Relaxed crystal structures

LaGeBO5 (P3121), relaxed in r2SCAN:
{"group": "P3_121", "cell": {"a": 6.96, "c": 6.955}, "sites": [["La", "3a", 0.4004, 0, "1/3"], ["Ge", "3b", 0.4215, 0, "5/6"], ["B", "3a", 0.8908, 0, "1/3"], ["O", "3b", 0.9708, 0, "5/6"], ["O", "6c", 0.1553, 0.3434, 0.0159], ["O", "6c", 0.1436, 0.613, 0.3453]]}
